Monoclinic Fr2Ag3I2Br3 from first principles

Fr2Ag3I2Br3 was derived from Fr2Li3I5 (C2/m; itself a constructed crystal) by replacing 60% of the I by Br in an ordered pattern, then replacing Li by Ag.

Our DFT code relaxed the cell in r2SCAN, with our DFT code's soft PAW datasets, plane waves to 500 eV, Gaussian smearing of 0.02 eV. A copy was also relaxed with the hybrid HSE06 (our DFT code) and PBEsol (our DFT code).

Computing times, on virtual CPUs of a shared AMD EPYC server
Method | k-points | One run
r2SCAN (our DFT code) | 6×6×6 | 1.8 min on 2 CPUs
PBEsol (our DFT code) | 6×6×6 | 85 s on 2 CPUs
r2SCAN+SOC (our DFT code) | 6×6×6 | 1.9 min on 6 CPUs
DD-PBE0 (VASP) | 3×3×3 | not given
HSE06 (our DFT code) | 4×4×4 | 98 s on 6 CPUs
One run is the wall time to compute the 10-atom cell from scratch, at fixed geometry with those k-points, plus any analysis of its bands, orbitals and charges, which differs between methods. One run of DD-PBE0 (VASP) leaves out the run for its permittivity. Semilocal runs correct the energies, forces and stresses of HSE06 (our DFT code) for a coarse k-mesh, and a single run's time leaves them out.

Spin-orbit coupling is left out of the properties listed below, though the crystal holds I. The formation energy's elemental references include the Br2 molecule and the I2 molecule. The HSE06 k-mesh is coarse, which can put its gap about 0.05 eV off.

Property | Method and value
Band gap (eV) | r2SCAN gives 2.66, HSE06 gives 3.39, PBEsol gives 2.06
Formation energy (eV/atom) | r2SCAN gives −1.100, HSE06 gives −1.044, PBEsol gives −0.932
Volume per atom (Å³) | r2SCAN gives 37.29, HSE06 gives 39.09, PBEsol gives 35.08
Harmonic-mean electron mass (m_e) | r2SCAN gives 0.294, HSE06 gives 0.292, PBEsol gives 0.261
Mean electronic permittivity | r2SCAN gives 3.66, PBEsol gives 4.23

In r2SCAN the gap is indirect; the valence edge is mainly I p, Ag d and Br p.

At 0 K, r2SCAN finds it unstable, with imaginary vibration at the zone centre (down to 30i cm⁻¹).

The crystal is monoclinic (C2/m). Its primitive cell in fractional coordinates:
a, b, c = 4.886, 8.543, 10.335 Å; α, β, γ = 65.57°, 103.67°, 106.62°
Ag 0 0 0
Ag 0.5522 0.8269 0.2775
Ag 0.4478 0.1731 0.7225
Br 0.5 0.5 0.5
Br 0.6087 0.2636 0.9538
Br 0.3913 0.7364 0.0462
I 0.8571 0.0134 0.7007
I 0.1429 0.9866 0.2993
Fr 0.8326 0.3959 0.2693
Fr 0.1674 0.6041 0.7307